Relaxed structures from a DFT study of Cl substituting for Ti at the coincidence interface of C54 TiSi2(001) with Ti-terminated TiN(111)

They can include metastable forms and reference structures, such as a clean host or a free molecule. Learned potentials proposed many of the starting structures, and made any amorphous part.

A periodic cell (ClN57Si84Ti117), relaxed in r2SCAN with the first 59 atoms held:
259
Lattice="11.873 4.1324 0 2.3153 12.3972 0 -0.4881 -0.3071 22.7451" pbc="T T T"
N 1.489 0.721 18.71
N 5.993 2.881 18.668
N 3.136 3.07 18.7
N 7.623 5.269 18.695
N 4.684 5.479 18.718
N 9.222 7.666 18.739
N 3.45 8.088 18.72
N 10.833 10.036 18.676
N 7.937 10.29 18.726
N 2.166 10.709 18.737
N 12.441 12.46 18.709
N 9.554 12.662 18.678
N 6.671 12.865 18.701
N 11.152 15.067 18.676
N 10.489 5.062 18.759
N 1.853 5.725 18.753
N 12.097 7.457 18.769
N 6.315 7.886 18.763
N 5.061 10.464 18.775
Ti 6.109 4.567 19.762
Ti 10.93 11.698 19.77
Ti 0.026 -0.016 19.913
Ti 4.564 2.109 19.883
Ti 1.655 2.391 19.912
Ti 8.968 4.285 19.94
Ti 7.717 6.919 19.888
Ti 4.81 7.104 19.927
Ti 12.232 9.164 19.925
Ti 9.324 9.356 19.869
Ti 3.497 9.743 19.923
Ti 8.077 11.992 19.931
Ti 5.141 12.143 19.874
Ti 12.467 14.15 19.894
Ti 9.672 14.332 19.906
Ti 3.227 4.673 19.955
Ti 10.572 6.721 20.025
Ti 1.941 7.447 19.95
Ti 6.492 9.552 20.028
Si 1.203 1.204 22.134
Si 3.486 2.709 22.093
Si 8.522 5.519 22.101
Si 6.182 6.657 22.086
Si 1.659 9.376 22.079
Si 10.833 9.557 22.088
Si 8.543 10.79 22.101
Si 3.856 11.013 22.117
Si 8.488 13.602 22.071
Si 10.798 15.091 22.109
Si 3.765 5.577 22.229
Si 1.316 6.602 22.236
Ti 6.071 3.892 22.257
Ti 1.279 3.96 22.319
Ti 10.782 3.991 22.339
Ti 3.899 8.213 22.34
Ti 8.494 8.15 22.325
Ti 6.212 12.269 22.303
Ti 10.915 12.4 22.256
Si 10.831 6.714 22.496
Si 6.184 9.599 22.482
Ti 5.439 2.28 1.522
Ti 12.575 14.674 1.524
Si 3.1 3.689 1.63
Si 7.876 3.68 1.583
Si 5.383 5.022 1.604
Ti 7.821 6.408 1.615
Si 3.054 9.133 1.633
Ti 10.199 10.545 1.595
Si 3.085 11.923 1.619
Si 7.863 11.899 1.647
Si 12.625 11.935 1.587
Si 5.367 13.298 1.605
Si 10.129 13.289 1.574
Ti 0.727 2.254 1.717
Si 10.15 5.058 1.682
Ti 3.067 6.406 1.682
Si 5.5 7.794 1.695
Si 10.19 7.804 1.719
Si 7.824 9.147 1.713
Si 12.519 9.143 1.681
Ti 5.412 10.571 1.701
Si 5.517 3.659 3.738
Si 10.272 3.662 3.745
Si 10.244 11.97 3.723
Si 7.76 13.308 3.73
Si 12.532 13.31 3.724
Ti 10.178 14.684 3.738
Si 0.697 0.865 3.819
Ti 3.095 2.289 3.776
Si 0.76 3.686 3.796
Si 3.064 5.017 3.798
Si 7.802 5.005 3.769
Ti 5.468 6.386 3.784
Ti 10.221 6.407 3.823
Si 3.127 7.813 3.777
Si 7.872 7.787 3.804
Si 5.435 9.151 3.796
Si 10.181 9.187 3.777
Ti 3.078 10.553 3.773
Ti 7.831 10.561 3.795
Ti 12.599 10.572 3.752
Si 5.482 11.975 3.802
Si 11.364 11.263 5.84
Si 4.373 1.649 5.877
Si 1.878 2.967 5.946
Si 6.653 2.979 5.907
Ti 4.296 4.371 5.924
Ti 9.065 4.367 5.905
Si 6.713 5.728 5.924
Si 1.933 5.761 5.915
Si 11.478 5.753 5.948
Si 4.242 7.102 5.879
Si 8.997 7.079 5.939
Ti 1.893 8.517 5.88
Ti 6.662 8.482 5.922
Ti 11.396 8.508 5.876
Si 4.314 9.914 5.891
Si 9.058 9.879 5.896
Si 6.63 11.246 5.916
Ti 9.027 12.633 5.867
Ti 4.277 12.652 5.947
Si 11.432 14.041 5.87
Si 13.738 15.428 5.905
Si 11.435 10.002 7.914
Si 1.814 7.114 8.023
Si 6.619 7.104 8.047
Si 11.323 7.157 8.001
Ti 4.34 8.52 7.969
Si 1.962 9.933 7.963
Si 6.803 9.903 8.023
Si 9.205 11.188 8.012
Ti 6.692 12.669 8.009
Ti 11.492 12.681 8.021
Si 9.152 13.959 8.015
Si 11.396 15.362 8.049
Si 1.982 1.627 8.143
Si 4.284 3.01 8.073
Ti 6.686 4.346 8.121
Ti 1.862 4.378 8.083
Ti 11.476 4.395 8.14
Si 4.283 5.79 8.06
Si 9.081 5.755 8.094
Ti 9.027 8.462 8.06
Si 4.321 11.26 8.07
Si 8.129 11.983 9.947
Si 3.208 9.391 9.972
Ti 5.669 2.366 10.085
Ti 0.523 2.482 10.125
Ti 7.571 6.047 10.131
Ti 3.134 6.727 10.1
Ti 5.636 10.642 10.1
Ti 12.848 14.984 10.123
Si 3.155 3.139 10.333
Si 8.042 3.468 10.309
Si 5.455 8.03 10.263
Si 7.752 8.935 10.31
Si 10.425 13.31 10.286
Si 5.075 5.111 10.363
Si 10.166 5.108 10.364
Si 9.715 7.54 10.352
Si 3.47 12.036 10.352
Si 12.784 12.43 10.37
Si 1.529 4.827 10.491
Si 6.033 13.122 10.455
Cl 10.809 10.14 10.892
Ti 3.567 9.813 12.431
Ti -0.076 0.014 12.542
Ti 4.446 2.153 12.536
Ti 1.637 2.389 12.545
Ti 9 4.314 12.543
Ti 6.189 4.509 12.55
Ti 3.26 4.765 12.512
Ti 10.59 6.661 12.531
Ti 4.845 7.053 12.5
Ti 6.426 9.492 12.509
Ti 7.98 11.976 12.458
Ti 9.679 14.353 12.5
Ti 7.75 6.982 12.569
Ti 1.959 7.356 12.554
Ti 12.163 9.069 12.615
Ti 9.332 9.295 12.553
Ti 10.941 11.753 12.555
Ti 5.125 12.13 12.565
Ti 12.531 14.068 12.603
N 2.97 1.412 13.739
N 0.117 1.649 13.747
N 4.617 3.816 13.705
N 1.735 4.034 13.732
N 9.1 5.998 13.741
N 6.234 6.199 13.714
N 3.334 6.415 13.734
N 10.682 8.359 13.745
N 4.931 8.788 13.68
N 2.086 9.032 13.687
N 12.324 10.772 13.704
N 9.409 11.008 13.668
N 6.543 11.185 13.695
N 3.638 11.423 13.732
N 11.04 13.395 13.747
N 8.169 13.605 13.699
N 12.67 15.761 13.749
N 7.505 3.586 13.751
N 7.819 8.607 13.753
Ti 5.979 2.868 14.926
Ti 7.599 5.27 14.946
Ti 4.722 5.48 14.938
Ti 3.446 8.091 14.924
Ti 10.819 10.067 14.945
Ti 7.937 10.271 14.925
Ti 5.055 10.467 14.926
Ti 2.18 10.685 14.945
Ti 9.552 12.649 14.912
Ti 6.668 12.865 14.927
Ti 1.477 0.69 14.953
Ti 3.102 3.093 14.954
Ti 10.474 5.044 14.964
Ti 1.829 5.698 14.951
Ti 12.088 7.441 14.958
Ti 9.216 7.667 14.97
Ti 6.319 7.866 14.952
Ti 12.444 12.427 14.951
Ti 11.171 15.054 14.959
N -0.014 -0.024 16.233
N 4.481 2.141 16.206
N 1.601 2.369 16.227
N 8.988 4.331 16.226
N 6.097 4.543 16.204
N 3.213 4.762 16.216
N 10.6 6.713 16.24
N 7.716 6.937 16.231
N 4.827 7.156 16.22
N 1.956 7.372 16.221
N 12.207 9.111 16.225
N 9.32 9.323 16.224
N 6.44 9.539 16.222
N 3.567 9.755 16.223
N 10.934 11.718 16.211
N 8.048 11.932 16.205
N 5.178 12.14 16.217
N 12.563 14.114 16.223
N 9.668 14.32 16.203
Ti 2.982 1.423 17.492
Ti 0.111 1.656 17.53
Ti 7.491 3.607 17.467
Ti 4.592 3.823 17.474
Ti 1.723 4.043 17.521
Ti 9.101 5.994 17.518
Ti 6.205 6.218 17.484
Ti 3.34 6.423 17.503
Ti 10.72 8.384 17.514
Ti 7.813 8.601 17.521
Ti 4.949 8.827 17.528
Ti 2.057 9.039 17.498
Ti 12.332 10.778 17.484
Ti 9.434 10.982 17.466
Ti 6.556 11.2 17.511
Ti 3.68 11.43 17.497
Ti 11.059 13.391 17.467
Ti 8.182 13.601 17.474
Ti 12.685 15.786 17.517

A periodic cell (ClN57Si84Ti117), relaxed in r2SCAN with the first 59 atoms held:
259
Lattice="11.873 4.1324 0 2.3153 12.3972 0 -0.4881 -0.3071 22.7451" pbc="T T T"
N 1.489 0.721 18.71
N 5.993 2.881 18.668
N 3.136 3.07 18.7
N 7.623 5.269 18.695
N 4.684 5.479 18.718
N 9.222 7.666 18.739
N 3.45 8.088 18.72
N 10.833 10.036 18.676
N 7.937 10.29 18.726
N 2.166 10.709 18.737
N 12.441 12.46 18.709
N 9.554 12.662 18.678
N 6.671 12.865 18.701
N 11.152 15.067 18.676
N 10.489 5.062 18.759
N 1.853 5.725 18.753
N 12.097 7.457 18.769
N 6.315 7.886 18.763
N 5.061 10.464 18.775
Ti 6.109 4.567 19.762
Ti 10.93 11.698 19.77
Ti 0.026 -0.016 19.913
Ti 4.564 2.109 19.883
Ti 1.655 2.391 19.912
Ti 8.968 4.285 19.94
Ti 7.717 6.919 19.888
Ti 4.81 7.104 19.927
Ti 12.232 9.164 19.925
Ti 9.324 9.356 19.869
Ti 3.497 9.743 19.923
Ti 8.077 11.992 19.931
Ti 5.141 12.143 19.874
Ti 12.467 14.15 19.894
Ti 9.672 14.332 19.906
Ti 3.227 4.673 19.955
Ti 10.572 6.721 20.025
Ti 1.941 7.447 19.95
Ti 6.492 9.552 20.028
Si 1.203 1.204 22.134
Si 3.486 2.709 22.093
Si 8.522 5.519 22.101
Si 6.182 6.657 22.086
Si 1.659 9.376 22.079
Si 10.833 9.557 22.088
Si 8.543 10.79 22.101
Si 3.856 11.013 22.117
Si 8.488 13.602 22.071
Si 10.798 15.091 22.109
Si 3.765 5.577 22.229
Si 1.316 6.602 22.236
Ti 6.071 3.892 22.257
Ti 1.279 3.96 22.319
Ti 10.782 3.991 22.339
Ti 3.899 8.213 22.34
Ti 8.494 8.15 22.325
Ti 6.212 12.269 22.303
Ti 10.915 12.4 22.256
Si 10.831 6.714 22.496
Si 6.184 9.599 22.482
Ti 5.43 2.255 1.521
Ti 12.565 14.645 1.528
Si 3.091 3.666 1.626
Si 7.869 3.651 1.589
Si 5.373 4.995 1.605
Ti 7.811 6.376 1.618
Si 3.041 9.096 1.635
Ti 10.189 10.511 1.603
Si 3.072 11.89 1.611
Si 7.854 11.864 1.641
Si 12.616 11.905 1.594
Si 5.362 13.27 1.594
Si 10.121 13.255 1.582
Ti 0.718 2.229 1.716
Si 10.14 5.026 1.692
Ti 3.058 6.378 1.681
Si 5.49 7.76 1.693
Si 10.182 7.769 1.725
Si 7.811 9.111 1.712
Si 12.51 9.119 1.688
Ti 5.399 10.536 1.694
Si 5.509 3.628 3.736
Si 10.256 11.925 3.734
Si 7.76 13.272 3.714
Si 12.521 13.269 3.735
Ti 10.175 14.645 3.75
Si 0.688 0.819 3.796
Ti 3.084 2.253 3.755
Si 0.745 3.649 3.809
Si 10.267 3.621 3.764
Si 3.058 4.979 3.795
Si 7.797 4.965 3.78
Ti 5.468 6.352 3.787
Ti 10.209 6.369 3.838
Si 3.113 7.768 3.785
Si 7.874 7.75 3.808
Si 5.432 9.115 3.787
Si 10.191 9.135 3.796
Ti 3.062 10.514 3.765
Ti 7.842 10.518 3.792
Ti 12.587 10.533 3.773
Si 5.476 11.934 3.773
Si 4.355 1.619 5.843
Ti 9.016 12.592 5.841
Si 1.882 2.906 5.932
Si 6.642 2.945 5.902
Ti 4.288 4.331 5.932
Ti 9.049 4.311 5.928
Si 11.475 5.649 5.922
Si 1.935 5.69 5.916
Si 6.702 5.681 5.939
Si 4.231 7.045 5.888
Ti 6.629 8.409 5.913
Ti 11.409 8.439 5.928
Ti 1.889 8.458 5.891
Si 4.28 9.841 5.87
Si 9.065 9.794 5.901
Si 6.614 11.184 5.864
Si 11.367 11.201 5.898
Ti 4.265 12.577 5.905
Si 11.439 13.977 5.902
Si 13.708 15.321 5.932
Si 8.966 7.037 5.977
Si 9.069 11.176 7.924
Ti 6.648 12.607 7.913
Si 2.009 1.537 8.043
Si 1.957 7.037 7.995
Si 11.358 6.958 7.996
Ti 4.337 8.477 7.965
Si 6.72 9.845 7.975
Si 11.529 9.893 8.017
Si 4.282 11.162 8.02
Si 9.11 13.956 7.976
Si 4.264 2.958 8.063
Ti 1.852 4.274 8.116
Ti 6.639 4.287 8.135
Ti 11.46 4.3 8.141
Si 9.065 5.702 8.113
Si 4.165 5.77 8.115
Si 6.582 7.047 8.07
Ti 9.081 8.457 8.134
Si 1.993 9.807 8.071
Ti 11.45 12.57 8.094
Si 11.363 15.294 8.076
Si 7.927 11.982 9.841
Si 11.415 8.321 10.043
Ti 0.707 1.981 10.14
Ti 5.613 2.228 10.075
Ti 5.568 10.55 10.086
Ti 10.231 10.537 10.125
Ti 12.764 14.896 10.147
Ti 7.555 5.974 10.152
Si 5.655 7.934 10.202
Si 3.189 8.914 10.16
Si 7.966 3.415 10.32
Si 4.984 5.32 10.327
Si 3.373 11.684 10.344
Si 5.712 13.152 10.29
Si 3.104 3.133 10.373
Si 10.125 5.1 10.355
Si 10.025 13.123 10.369
Si 7.843 9.679 10.454
Si 12.296 12.393 10.487
Si 9.199 7.763 10.591
Cl 1.926 5.751 10.825
Ti 8.057 11.927 12.376
Ti -0.081 0.028 12.539
Ti 4.444 2.135 12.531
Ti 8.982 4.327 12.53
Ti 6.167 4.516 12.487
Ti 3.272 4.756 12.508
Ti 10.608 6.71 12.464
Ti 4.884 7.118 12.482
Ti 1.94 7.425 12.504
Ti 12.193 9.148 12.49
Ti 3.54 9.843 12.466
Ti 5.112 12.123 12.533
Ti 9.666 14.375 12.541
Ti 1.635 2.379 12.604
Ti 7.749 6.969 12.621
Ti 9.323 9.343 12.621
Ti 6.414 9.515 12.569
Ti 10.909 11.756 12.592
Ti 12.524 14.096 12.643
N 2.974 1.405 13.731
N 0.106 1.669 13.744
N 7.488 3.613 13.745
N 4.617 3.815 13.685
N 1.722 4.064 13.681
N 9.114 6.012 13.736
N 6.217 6.204 13.712
N 3.343 6.448 13.67
N 10.717 8.384 13.711
N 4.914 8.807 13.69
N 2.077 9.061 13.712
N 12.336 10.798 13.705
N 9.412 11.022 13.736
N 6.55 11.21 13.692
N 3.636 11.456 13.741
N 8.159 13.597 13.695
N 7.823 8.62 13.769
N 11.026 13.404 13.756
N 12.662 15.79 13.757
Ti 5.968 2.891 14.922
Ti 3.098 3.101 14.945
Ti 7.591 5.278 14.94
Ti 4.719 5.486 14.915
Ti 1.841 5.705 14.921
Ti 12.094 7.468 14.94
Ti 3.439 8.106 14.922
Ti 10.847 10.06 14.934
Ti 5.038 10.476 14.931
Ti 9.541 12.673 14.935
Ti 6.661 12.874 14.919
Ti 1.48 0.706 14.958
Ti 10.472 5.068 14.956
Ti 9.22 7.68 14.98
Ti 6.316 7.884 14.971
Ti 7.926 10.281 14.955
Ti 2.181 10.715 14.958
Ti 12.437 12.45 14.956
Ti 11.165 15.066 14.968
N -0.018 -0.01 16.237
N 4.479 2.146 16.2
N 1.602 2.378 16.227
N 8.985 4.346 16.224
N 6.092 4.555 16.199
N 3.213 4.77 16.207
N 10.608 6.725 16.233
N 7.718 6.945 16.231
N 4.82 7.158 16.214
N 1.954 7.375 16.212
N 12.219 9.12 16.216
N 9.327 9.332 16.224
N 6.435 9.543 16.233
N 3.564 9.761 16.228
N 10.935 11.724 16.211
N 8.044 11.941 16.214
N 5.177 12.15 16.217
N 12.559 14.123 16.228
N 9.664 14.333 16.209
Ti 2.982 1.428 17.491
Ti 0.111 1.66 17.527
Ti 7.487 3.61 17.464
Ti 4.589 3.826 17.466
Ti 1.723 4.047 17.513
Ti 9.102 5.999 17.517
Ti 6.204 6.219 17.479
Ti 3.339 6.426 17.501
Ti 10.724 8.386 17.51
Ti 7.814 8.601 17.529
Ti 4.949 8.829 17.53
Ti 2.058 9.043 17.496
Ti 12.335 10.779 17.478
Ti 9.436 10.983 17.466
Ti 6.557 11.203 17.511
Ti 3.68 11.435 17.496
Ti 11.058 13.396 17.477
Ti 8.18 13.604 17.474
Ti 12.682 15.791 17.518

A periodic cell (ClN57Si84Ti117), relaxed in r2SCAN with the first 59 atoms held:
259
Lattice="11.873 4.1324 0 2.3153 12.3972 0 -0.4881 -0.3071 22.7451" pbc="T T T"
N 1.489 0.721 18.71
N 5.993 2.881 18.668
N 3.136 3.07 18.7
N 7.623 5.269 18.695
N 4.684 5.479 18.718
N 9.222 7.666 18.739
N 3.45 8.088 18.72
N 10.833 10.036 18.676
N 7.937 10.29 18.726
N 2.166 10.709 18.737
N 12.441 12.46 18.709
N 9.554 12.662 18.678
N 6.671 12.865 18.701
N 11.152 15.067 18.676
N 10.489 5.062 18.759
N 1.853 5.725 18.753
N 12.097 7.457 18.769
N 6.315 7.886 18.763
N 5.061 10.464 18.775
Ti 6.109 4.567 19.762
Ti 10.93 11.698 19.77
Ti 0.026 -0.016 19.913
Ti 4.564 2.109 19.883
Ti 1.655 2.391 19.912
Ti 8.968 4.285 19.94
Ti 7.717 6.919 19.888
Ti 4.81 7.104 19.927
Ti 12.232 9.164 19.925
Ti 9.324 9.356 19.869
Ti 3.497 9.743 19.923
Ti 8.077 11.992 19.931
Ti 5.141 12.143 19.874
Ti 12.467 14.15 19.894
Ti 9.672 14.332 19.906
Ti 3.227 4.673 19.955
Ti 10.572 6.721 20.025
Ti 1.941 7.447 19.95
Ti 6.492 9.552 20.028
Si 1.203 1.204 22.134
Si 3.486 2.709 22.093
Si 8.522 5.519 22.101
Si 6.182 6.657 22.086
Si 1.659 9.376 22.079
Si 10.833 9.557 22.088
Si 8.543 10.79 22.101
Si 3.856 11.013 22.117
Si 8.488 13.602 22.071
Si 10.798 15.091 22.109
Si 3.765 5.577 22.229
Si 1.316 6.602 22.236
Ti 6.071 3.892 22.257
Ti 1.279 3.96 22.319
Ti 10.782 3.991 22.339
Ti 3.899 8.213 22.34
Ti 8.494 8.15 22.325
Ti 6.212 12.269 22.303
Ti 10.915 12.4 22.256
Si 10.831 6.714 22.496
Si 6.184 9.599 22.482
Ti 5.42 2.247 1.52
Ti 12.553 14.636 1.522
Si 7.862 3.642 1.587
Si 3.081 3.657 1.615
Si 5.368 4.994 1.606
Ti 7.804 6.368 1.615
Si 3.032 9.091 1.636
Ti 10.181 10.503 1.596
Si 3.065 11.872 1.614
Si 7.849 11.85 1.638
Si 12.611 11.9 1.587
Si 10.112 13.245 1.577
Si 5.35 13.254 1.578
Ti 0.708 2.213 1.706
Si 10.131 5.011 1.687
Ti 3.049 6.371 1.678
Si 5.485 7.752 1.702
Si 10.169 7.757 1.72
Si 7.8 9.099 1.711
Si 12.499 9.115 1.67
Ti 5.392 10.519 1.694
Ti 3.081 2.232 3.72
Si 5.495 3.621 3.738
Si 10.24 11.912 3.729
Si 7.75 13.259 3.709
Si 12.496 13.261 3.717
Ti 10.153 14.635 3.745
Si 0.663 0.809 3.782
Si 0.716 3.644 3.772
Si 10.244 3.609 3.756
Si 3.056 4.961 3.774
Si 7.774 4.951 3.775
Ti 5.45 6.345 3.802
Ti 10.189 6.355 3.824
Si 7.856 7.739 3.806
Si 3.107 7.752 3.784
Si 5.418 9.102 3.8
Si 10.18 9.122 3.784
Ti 3.054 10.498 3.784
Ti 7.827 10.506 3.791
Ti 12.566 10.524 3.753
Si 5.479 11.919 3.765
Si 4.321 1.572 5.841
Si 1.859 2.869 5.833
Si 1.897 5.646 5.843
Ti 8.998 12.578 5.833
Si 6.607 2.926 5.903
Ti 4.257 4.297 5.937
Ti 9.04 4.317 5.93
Si 6.697 5.677 5.943
Si 11.451 5.652 5.924
Si 4.22 7.053 5.928
Ti 6.621 8.405 5.92
Ti 11.394 8.409 5.919
Ti 1.86 8.451 5.857
Si 4.257 9.803 5.922
Si 9.043 9.754 5.872
Si 6.597 11.171 5.877
Si 11.357 11.175 5.893
Ti 4.231 12.541 5.861
Si 11.401 13.963 5.887
Si 13.705 15.318 5.926
Si 8.959 7.024 5.962
Si 1.928 1.595 7.882
Si 1.888 7.026 7.857
Si 9.147 11.123 7.878
Ti 1.869 4.187 7.975
Si 1.803 9.802 7.992
Si 6.714 9.821 7.991
Si 11.529 9.805 8.015
Si 4.35 11.19 7.986
Ti 6.634 12.587 7.975
Si 9.081 13.926 7.967
Si 11.289 15.316 8.041
Si 4.194 2.854 8.064
Ti 6.582 4.301 8.136
Ti 11.407 4.27 8.111
Si 4.17 5.726 8.106
Si 9.1 5.74 8.114
Si 11.429 6.925 8.09
Si 6.52 7.046 8.072
Ti 9.067 8.444 8.106
Ti 4.25 8.467 8.084
Ti 11.438 12.56 8.1
Si 8.153 11.916 9.806
Si 3.109 10.431 9.914
Ti 2.13 5.896 10.037
Ti 5.646 2.309 10.063
Ti 7.579 6.092 10.147
Si 11.98 8.197 10.139
Ti 10.352 10.465 10.134
Ti 5.641 10.629 10.095
Ti 12.499 14.803 10.135
Si 3.124 3.441 10.3
Si 7.895 3.535 10.318
Si 10.046 5.028 10.305
Si 5.859 8.035 10.277
Si 4.862 5.178 10.394
Si 10.221 13.15 10.372
Si 9.541 7.801 10.516
Si 3.45 8.078 10.525
Si 7.922 9.569 10.455
Si 12.473 12.209 10.517
Si 6.257 13.024 10.511
Cl 1.197 0.917 10.803
Ti 8.057 11.949 12.372
Ti -0.083 -0.04 12.536
Ti 4.441 2.18 12.52
Ti 1.6 2.448 12.534
Ti 8.986 4.32 12.53
Ti 6.178 4.539 12.515
Ti 3.247 4.792 12.526
Ti 10.561 6.723 12.502
Ti 4.866 7.108 12.481
Ti 12.19 9.166 12.518
Ti 3.567 9.766 12.507
Ti 9.684 14.39 12.516
Ti 7.749 7.007 12.609
Ti 1.977 7.377 12.562
Ti 9.335 9.353 12.635
Ti 6.445 9.536 12.577
Ti 10.938 11.746 12.614
Ti 5.13 12.164 12.559
Ti 12.549 14.061 12.642
N 2.953 1.444 13.708
N 0.097 1.648 13.686
N 4.611 3.845 13.698
N 1.717 4.079 13.691
N 9.107 6.009 13.737
N 6.237 6.216 13.717
N 3.35 6.44 13.727
N 10.726 8.387 13.728
N 4.939 8.81 13.716
N 2.091 9.033 13.734
N 12.333 10.797 13.74
N 9.418 11.031 13.733
N 6.557 11.227 13.702
N 3.641 11.445 13.71
N 8.161 13.611 13.683
N 7.499 3.614 13.75
N 7.828 8.633 13.782
N 11.034 13.405 13.76
N 12.663 15.777 13.756
Ti 1.47 0.713 14.942
Ti 5.973 2.896 14.913
Ti 3.092 3.11 14.94
Ti 7.607 5.283 14.945
Ti 4.728 5.495 14.934
Ti 1.829 5.702 14.945
Ti 12.099 7.456 14.938
Ti 5.036 10.494 14.933
Ti 9.541 12.675 14.932
Ti 6.661 12.89 14.914
Ti 10.482 5.066 14.951
Ti 9.222 7.682 14.984
Ti 6.324 7.89 14.975
Ti 3.453 8.104 14.958
Ti 10.839 10.057 14.957
Ti 7.934 10.294 14.956
Ti 2.191 10.705 14.956
Ti 12.445 12.45 14.976
Ti 11.17 15.065 14.963
N -0.014 -0.01 16.231
N 4.479 2.154 16.194
N 1.601 2.376 16.22
N 8.99 4.345 16.222
N 6.099 4.553 16.201
N 3.217 4.77 16.214
N 10.607 6.723 16.234
N 7.721 6.947 16.235
N 4.831 7.159 16.23
N 1.957 7.376 16.23
N 12.214 9.113 16.225
N 9.322 9.333 16.235
N 6.436 9.55 16.233
N 3.569 9.766 16.236
N 10.934 11.728 16.216
N 8.04 11.952 16.211
N 5.175 12.159 16.209
N 12.562 14.125 16.232
N 9.665 14.338 16.205
Ti 2.98 1.429 17.486
Ti 0.112 1.66 17.526
Ti 7.489 3.611 17.465
Ti 4.591 3.825 17.47
Ti 1.723 4.046 17.515
Ti 9.104 5.997 17.518
Ti 6.208 6.22 17.484
Ti 3.341 6.425 17.509
Ti 10.724 8.385 17.514
Ti 7.816 8.603 17.532
Ti 4.951 8.831 17.534
Ti 2.058 9.045 17.504
Ti 12.334 10.781 17.485
Ti 9.435 10.988 17.47
Ti 6.557 11.208 17.51
Ti 3.68 11.438 17.495
Ti 11.057 13.398 17.478
Ti 8.18 13.608 17.473
Ti 12.684 15.792 17.513
